Relaxed surfaces of NiAgIn4 (P4/mmm)

Miller indices refer to the conventional cell with roughly a = 4.5 Å, c = 6.6 Å. A slab's termination, or an adsorbate's site, needn't be the most stable one. Unless it was free, the lattice is the bulk crystal's, which may come from another functional.

A (001) slab (4 Ag, 16 In and 4 Ni atoms), relaxed in RPBE:
24
Lattice="6.4459 0 0 0 6.4459 0 0 0 27.9773" pbc="T T F"
Ag 3.223 0 7.381
In 1.549 1.674 9.012
In 4.897 1.674 9.012
In 1.549 4.772 9.012
In 4.897 4.772 9.012
Ni 0 0 10.565
Ni 3.223 3.223 10.565
In 1.616 1.607 12.115
In 4.829 1.607 12.115
In 1.616 4.839 12.115
In 4.829 4.839 12.115
Ag 3.223 0 13.994
Ag 0 3.223 13.983
In 1.607 1.616 15.862
In 4.839 1.616 15.862
In 1.607 4.829 15.862
In 4.839 4.829 15.862
Ni 0 0 17.412
Ni 3.223 3.223 17.412
In 1.674 1.549 18.965
In 4.772 1.549 18.965
In 1.674 4.897 18.965
In 4.772 4.897 18.965
Ag 0 3.223 20.596

A (001) slab with H added as an adsorbate (4 Ag, 1 H, 16 In and 4 Ni atoms), relaxed in RPBE with the first 17 atoms held:
25
Lattice="6.4459 0 0 0 6.4459 0 0 0 27.9773" pbc="T T F"
Ag 3.223 0 6.131
In 1.549 1.674 7.762
In 4.897 1.674 7.762
In 1.549 4.772 7.762
In 4.897 4.772 7.762
Ni 0 0 9.315
Ni 3.223 3.223 9.315
In 1.616 1.607 10.865
In 4.829 1.607 10.865
In 1.616 4.839 10.865
In 4.829 4.839 10.865
Ag 3.223 0 12.744
Ag 0 3.223 12.733
In 1.607 1.616 14.612
In 4.839 1.616 14.612
In 1.607 4.829 14.612
In 4.839 4.829 14.612
Ni 6.406 0.015 16.193
Ni 3.238 3.183 16.193
In 1.62 1.517 17.642
In 4.74 4.842 17.642
In 4.644 1.421 17.797
In 1.591 4.814 17.768
Ag 6.378 3.155 19.348
H 5.076 1.853 19.668

A (001) slab with H added as an adsorbate (4 Ag, 1 H, 16 In and 4 Ni atoms), relaxed in RPBE with the first 17 atoms held:
25
Lattice="6.4459 0 0 0 6.4459 0 0 0 27.9773" pbc="T T F"
Ag 3.223 0 6.131
In 1.549 1.674 7.762
In 4.897 1.674 7.762
In 1.549 4.772 7.762
In 4.897 4.772 7.762
Ni 0 0 9.315
Ni 3.223 3.223 9.315
In 1.616 1.607 10.865
In 4.829 1.607 10.865
In 1.616 4.839 10.865
In 4.829 4.839 10.865
Ag 3.223 0 12.744
Ag 0 3.223 12.733
In 1.607 1.616 14.612
In 4.839 1.616 14.612
In 1.607 4.829 14.612
In 4.839 4.829 14.612
Ni 0 0.04 16.187
Ni 3.223 3.18 16.19
H 0 1.563 16.404
In 1.667 4.85 17.684
In 4.779 4.85 17.684
In 1.741 1.49 17.89
In 4.705 1.49 17.89
Ag 0 3.203 19.362

A (001) slab with CO added as an adsorbate (4 Ag, 1 C, 16 In, 4 Ni and 1 O atoms), relaxed in RPBE with the first 17 atoms held:
26
Lattice="6.4459 0 0 0 6.4459 0 0 0 27.9773" pbc="T T F"
Ag 3.223 0 6.131
In 1.549 1.674 7.762
In 4.897 1.674 7.762
In 1.549 4.772 7.762
In 4.897 4.772 7.762
Ni 0 0 9.315
Ni 3.223 3.223 9.315
In 1.616 1.607 10.865
In 4.829 1.607 10.865
In 1.616 4.839 10.865
In 4.829 4.839 10.865
Ag 3.223 0 12.744
Ag 0 3.223 12.733
In 1.607 1.616 14.612
In 4.839 1.616 14.612
In 1.607 4.829 14.612
In 4.839 4.829 14.612
Ni 0.004 0 16.163
Ni 3.226 3.223 16.166
In 1.661 1.571 17.693
In 4.817 1.582 17.693
In 1.661 4.875 17.693
In 4.817 4.863 17.693
Ag 0.031 3.223 19.457
C 0.45 3.223 21.572
O 1.075 3.223 22.536

A (001) slab with CO added as an adsorbate (4 Ag, 1 C, 16 In, 4 Ni and 1 O atoms), relaxed in RPBE with the first 17 atoms held:
26
Lattice="6.4459 0 0 0 6.4459 0 0 0 27.9773" pbc="T T F"
Ag 3.223 0 6.131
In 1.549 1.674 7.762
In 4.897 1.674 7.762
In 1.549 4.772 7.762
In 4.897 4.772 7.762
Ni 0 0 9.315
Ni 3.223 3.223 9.315
In 1.616 1.607 10.865
In 4.829 1.607 10.865
In 1.616 4.839 10.865
In 4.829 4.839 10.865
Ag 3.223 0 12.744
Ag 0 3.223 12.733
In 1.607 1.616 14.612
In 4.839 1.616 14.612
In 1.607 4.829 14.612
In 4.839 4.829 14.612
Ni 3.223 3.211 16.355
In 1.681 1.483 17.671
In 4.765 1.483 17.671
In 1.653 4.854 17.73
In 4.793 4.854 17.73
Ni 0 0.003 19.061
Ag 0 3.083 19.368
C 0 6.404 20.839
O 0 6.377 22.002
